Relaxed structures: In0.25Ga0.75Sb/AlSb on In0.125Al0.875Sb(001)

Each layer is strained to the substrate's lattice, and an alloy is one quasirandom cell.

A superlattice of the two layers (Al24Ga17In7Sb48), relaxed in r2SCAN:
96
Lattice="8.7823 0 0 0 8.7823 0 0 0 37.0255" pbc="T T T"
Ga 4.443 0.004 0.76
In 8.742 0.005 0.756
Ga 4.429 4.387 0.762
Ga 8.737 4.387 0.753
Sb 2.189 4.39 2.18
Sb 2.291 0.002 2.26
Sb 6.584 4.38 2.349
Sb 6.504 0.012 2.429
In 2.204 2.218 3.919
Ga 6.565 2.214 3.935
In 2.205 6.564 3.915
Ga 6.567 6.569 3.883
Sb 4.47 2.207 5.55
Sb 8.693 2.195 5.525
Sb 4.495 6.574 5.509
Sb 8.67 6.586 5.485
Ga 4.437 4.408 7.018
Ga 8.728 4.408 7.013
Ga 4.438 8.763 7.022
Ga 8.729 8.763 7.016
Sb 2.203 4.472 8.445
Sb 2.193 8.694 8.468
Sb 6.57 4.392 8.571
Sb 6.585 8.781 8.595
In 2.214 2.205 10.082
Ga 6.568 2.211 10.079
Ga 2.216 6.567 10.063
Ga 6.573 6.572 10.076
Sb 8.773 6.506 11.544
Sb 8.677 2.283 11.635
Sb 4.41 6.585 11.62
Sb 4.497 2.191 11.71
Ga 4.441 4.412 13.176
Ga 8.721 4.42 13.174
Ga 4.461 8.757 13.183
In 8.732 8.759 13.192
Sb 2.19 4.395 14.579
Sb 2.3 8.781 14.672
Sb 6.579 4.419 14.784
Sb 6.502 8.759 14.875
In 2.212 2.225 16.323
Ga 6.562 2.219 16.321
In 2.213 6.56 16.328
Ga 6.562 6.565 16.372
Sb 8.688 2.199 17.913
Sb 8.699 6.584 17.934
Sb 4.48 2.221 17.958
Sb 4.469 6.564 17.98
Al 8.746 0.006 19.44
Al 8.746 4.387 19.447
Al 4.424 0.006 19.453
Al 4.425 4.387 19.499
Sb 2.191 0.005 20.938
Sb 6.589 0.003 21.014
Sb 2.182 4.387 20.956
Sb 6.599 4.39 21.033
Al 2.191 2.192 22.488
Al 6.591 2.192 22.54
Al 2.191 6.591 22.48
Al 6.591 6.591 22.535
Sb 0.013 2.194 24.041
Sb 4.378 2.195 24.034
Sb 0.014 6.589 24.037
Sb 4.377 6.588 24.03
Al 0.007 -0.001 25.561
Al 4.385 -0.001 25.559
Al 0.007 4.392 25.562
Al 4.385 4.392 25.56
Sb 2.195 0 27.087
Sb 6.59 0 27.078
Sb 2.196 4.392 27.093
Sb 6.588 4.392 27.083
Al 2.193 2.192 28.61
Al 6.592 2.192 28.61
Al 2.193 6.591 28.61
Al 6.592 6.591 28.61
Sb 0.005 2.193 30.144
Sb 4.389 2.184 30.126
Sb 0.005 6.59 30.143
Sb 4.39 6.599 30.125
Al 4.385 4.392 31.622
Al 0.01 0 31.677
Al 4.385 0 31.671
Al 0.011 4.392 31.667
Sb 6.566 4.392 33.144
Sb 6.586 -0.001 33.187
Sb 2.223 4.393 33.181
Sb 2.2 8.781 33.223
Al 2.22 2.215 34.731
Al 6.57 2.215 34.681
Al 2.22 6.568 34.739
Al 6.57 6.568 34.685
Sb 8.762 2.286 36.176
Sb 8.759 6.498 36.185
Sb 4.421 2.197 36.264
Sb 4.423 6.585 36.272
